Relaxed surfaces of ZnSiAs2 (P-4m2)

Miller indices refer to the conventional cell with roughly a = 3.9 Å, c = 5.5 Å. A slab's termination, or an adsorbate's site, needn't be the most stable one. Unless it was free, the lattice is the bulk crystal's, which may come from another functional.

A (001) slab (12 As, 6 Si and 6 Zn atoms), relaxed in r2SCAN+rVV10:
24
Lattice="5.4812 0 0 0 5.4812 0 0 0 30.8855" pbc="T T F"
Zn 0 0 7.989
As 1.599 1.599 8.325
As 3.882 3.882 8.325
Si 2.741 0 9.778
Si 0 2.741 9.778
As 4.129 1.353 11.19
As 1.353 4.129 11.19
Zn 0 0 12.645
Zn 2.741 2.741 12.589
As 1.38 1.38 14.048
As 4.102 4.102 14.048
Si 2.741 0 15.443
Si 0 2.741 15.443
As 4.12 1.361 16.837
As 1.361 4.12 16.837
Zn 2.741 2.741 18.24
Zn 0 0 18.296
As 1.388 1.388 19.696
As 4.093 4.093 19.696
Si 2.741 0 21.108
Si 0 2.741 21.108
As 4.34 1.141 22.561
As 1.141 4.34 22.561
Zn 2.741 2.741 22.897

A (001) slab (6 As, 3 Si and 3 Zn atoms), relaxed in r2SCAN+rVV10 with the first 4 atoms held:
12
Lattice="3.8758 0 0 0 3.8758 0 0 0 29.4552" pbc="T T F"
As 0 1.938 12.619
Si 1.938 1.938 14.012
As 1.938 0 15.406
Zn 0 0 16.837
As 0 1.938 6.883
Si 1.938 1.938 8.319
As 1.938 0 9.753
Zn 0 0 11.168
As 0 1.938 18.293
Si 1.938 1.938 19.678
As 1.938 0 21.111
Zn 0 0 22.54

A (112) slab (14 As, 7 Si and 7 Zn atoms), relaxed in r2SCAN+rVV10:
28
Lattice="5.4812 0 0 0 7.8708 0 0 0 25.7663" pbc="T T F"
As 4.195 2.043 6.634
As 3.892 6.183 6.873
Zn 5.135 4.142 7.349
Si 5.168 0.192 7.496
Zn 2.906 2.162 8.758
As 1.436 4.115 8.943
As 1.485 0.19 8.975
Si 2.788 6.06 8.97
Zn 0.034 0.273 10.937
As 4.137 2.243 10.896
Si 0.086 4.148 10.928
As 4.202 6.111 10.902
As 1.446 0.31 12.882
Si 2.806 2.263 12.883
As 1.446 4.217 12.884
Zn 2.83 6.199 12.883
Si 0.086 0.379 14.838
Zn 0.034 4.254 14.829
As 4.137 2.284 14.87
As 4.202 6.286 14.864
As 1.436 0.412 16.823
As 1.485 4.337 16.791
Si 2.788 6.338 16.796
Zn 2.906 2.364 17.008
Si 5.168 4.335 18.27
Zn 5.135 0.384 18.418
As 3.892 6.214 18.893
As 4.195 2.484 19.132

A (210) slab (28 As, 14 Si and 14 Zn atoms), relaxed in r2SCAN+rVV10:
56
Lattice="8.6666 0 0 0 11.297 0 0 0 26.0732" pbc="T T F"
As 5.85 10.398 7.027
As 7.53 7.081 7.647
As 7.305 1.029 7.656
Si 1.028 7.767 7.724
Zn 3.785 10.848 8.082
Zn 2.743 6.089 8.151
As 1.716 3.989 8.43
Si 6.205 8.734 8.731
As 1.695 9.849 8.725
Si 6.107 2.283 9.147
Zn 0.083 5.565 9.356
Zn 8.641 0.107 9.525
As 4.383 7.277 9.472
As 4.031 1.455 9.59
As 6.921 4.172 10.349
Si 2.474 3.056 10.41
Si 2.624 8.539 10.514
As 7.031 9.925 10.572
Zn 5.191 5.707 11.177
Zn 5.206 0.042 11.291
As 0.836 1.536 11.269
As 0.853 7.077 11.258
Si 7.767 2.863 12.181
As 3.471 4.295 12.151
Si 7.848 8.491 12.23
As 3.465 9.945 12.221
Zn 1.698 0.1 13.023
As 6.081 7.095 13.003
As 6.052 1.446 13.07
Zn 1.769 5.748 13.051
Si 4.285 2.843 13.844
As 0.001 4.296 13.852
Si 4.367 8.512 13.893
As 8.662 9.944 13.922
As 2.613 1.429 14.815
Zn 6.927 5.69 14.782
As 2.631 7.185 14.804
Zn 6.943 0.059 14.896
As 5.102 4.277 15.501
Si 0.843 2.89 15.559
Si 0.993 8.705 15.663
As 5.212 9.821 15.724
Zn 3.492 5.756 16.548
As 8.103 7.104 16.483
As 7.75 1.628 16.601
Zn 3.384 11.213 16.717
Si 6.026 7.931 16.926
Si 5.928 3.086 17.342
As 1.772 4.201 17.348
As 1.75 9.637 17.644
Zn 0.724 0.44 17.923
Zn 8.348 5.2 17.991
Si 2.439 2.119 18.349
As 4.603 1.433 18.426
As 4.828 6.677 18.417
As 6.284 4.75 19.046

A (100) slab (8 As, 4 Si and 4 Zn atoms), relaxed in r2SCAN+rVV10 with the first 8 atoms held:
16
Lattice="3.8758 0 0 0 5.6485 0 0 0 27.5054" pbc="T T F"
Zn 0 0 10.846
As 1.938 1.43 10.846
Si 1.938 2.824 12.784
As 0 4.218 12.784
Zn 0 0 14.722
As 1.938 1.43 14.722
Si 1.938 2.824 16.66
As 0 4.218 16.66
As 1.938 1.702 6.816
Zn 0 0.365 7.381
Si 1.938 2.784 8.862
As 0 4.19 8.897
As 1.938 1.429 18.581
Zn 0 5.562 18.713
Si 1.938 3.297 19.978
As 0 4.251 20.918
